Relaxed structures: F-43m AlSb(110) on P6222 CrSi2(10-10)

1 cell of AlSb(110) on 1 of CrSi2(10-10), with [1-10] along [1-210]; the film is strained by +2.4% and +0.0% in the plane and −0.9% along its normal. The learned potential PET-MAD placed the film on the substrate, for up to three pairs of terminations. DFT then relaxed up to 6 Å on each side of the interface, with the rest of the substrate held and the rest of the film rigid, and the same atoms of each slab alone.

The interface (11 Al, 18 Cr, 11 Sb and 36 Si atoms), relaxed in r2SCAN+rVV10:
76
Lattice="4.3608 0 0 0 6.3101 0 0 0 60.48" pbc="T T F"
Cr 1.11 0.028 7.363
Si 2.146 2.088 7.771
Si 3.314 0.008 8.31
Si 0.892 4.188 8.269
Cr 4.338 2.137 9.125
Si 3.241 4.228 9.743
Si 1.125 6.266 9.668
Si 2.171 2.101 10.283
Cr 1.088 4.21 11.017
Cr 3.277 6.309 10.998
Si 4.356 2.105 11.593
Si 1.084 0.006 12.217
Si 3.279 4.206 12.239
Cr 2.18 2.103 12.867
Si 3.274 0 13.495
Si 1.087 4.207 13.495
Si 0 2.103 14.122
Cr 1.09 0 14.755
Cr 3.271 4.207 14.755
Si 2.18 2.103 15.389
Si 3.267 0 16.016
Si 1.093 4.207 16.016
Cr 0 2.103 16.644
Si 1.093 0 17.271
Si 3.267 4.207 17.271
Si 2.18 2.103 17.899
Cr 3.271 0 18.532
Cr 1.09 4.207 18.532
Si 0 2.103 19.165
Si 1.087 0 19.793
Si 3.274 4.207 19.793
Cr 2.18 2.103 20.42
Si 3.274 0 21.048
Si 1.087 4.207 21.048
Si 0 2.103 21.675
Cr 1.09 0 22.308
Cr 3.271 4.207 22.308
Si 2.18 2.103 22.942
Si 3.267 0 23.569
Si 1.093 4.207 23.569
Cr 0 2.106 24.188
Si 1.094 0.003 24.819
Si 3.269 4.191 24.828
Si 2.176 2.096 25.472
Cr 1.094 4.203 26.081
Cr 3.275 6.296 26.055
Si 4.353 2.093 26.791
Si 1.051 6.283 27.318
Si 3.283 4.208 27.373
Cr 2.154 2.066 27.923
Si 3.157 6.308 28.604
Si 1.118 4.126 28.726
Si 4.24 2.13 29.424
Cr 3.29 4.301 29.756
Al 3.781 0.233 31.149
Sb 1.266 4.62 31.465
Sb 3.331 1.424 33.505
Al 1.151 2.978 33.583
Sb 1.183 4.579 35.708
Al 3.361 6.135 35.67
Sb 3.357 1.404 37.842
Al 1.179 2.974 37.842
Sb 1.177 4.559 40.002
Al 3.359 6.129 40.002
Sb 3.357 1.404 42.163
Al 1.179 2.974 42.162
Sb 1.177 4.559 44.323
Al 3.359 6.129 44.322
Sb 3.357 1.404 46.483
Al 1.179 2.974 46.483
Al 3.362 6.116 48.628
Sb 1.182 4.539 48.656
Sb 3.362 1.437 50.769
Al 1.184 3.009 50.884
Al 3.357 5.665 52.389
Sb 1.177 4.395 53.176

The strained slab of F-43m AlSb(110) alone (11 Al and 11 Sb atoms), relaxed in r2SCAN+rVV10:
22
Lattice="4.3608 0 0 0 6.3101 0 0 0 35.84" pbc="T T F"
Sb 1.167 4.327 6.908
Al 3.349 5.6 7.695
Al 1.175 2.945 9.2
Sb 3.354 1.373 9.315
Sb 1.172 4.48 11.427
Al 3.353 6.053 11.455
Sb 3.348 1.342 13.598
Al 1.17 2.912 13.598
Sb 1.167 4.497 15.758
Al 3.35 6.067 15.758
Sb 3.348 1.342 17.919
Al 1.17 2.912 17.918
Sb 1.167 4.497 20.079
Al 3.35 6.067 20.079
Sb 3.348 1.342 22.239
Al 1.17 2.912 22.239
Sb 1.173 4.478 24.412
Al 3.353 6.054 24.384
Sb 3.353 1.376 26.525
Al 1.175 2.947 26.64
Al 3.348 5.603 28.145
Sb 1.167 4.333 28.932
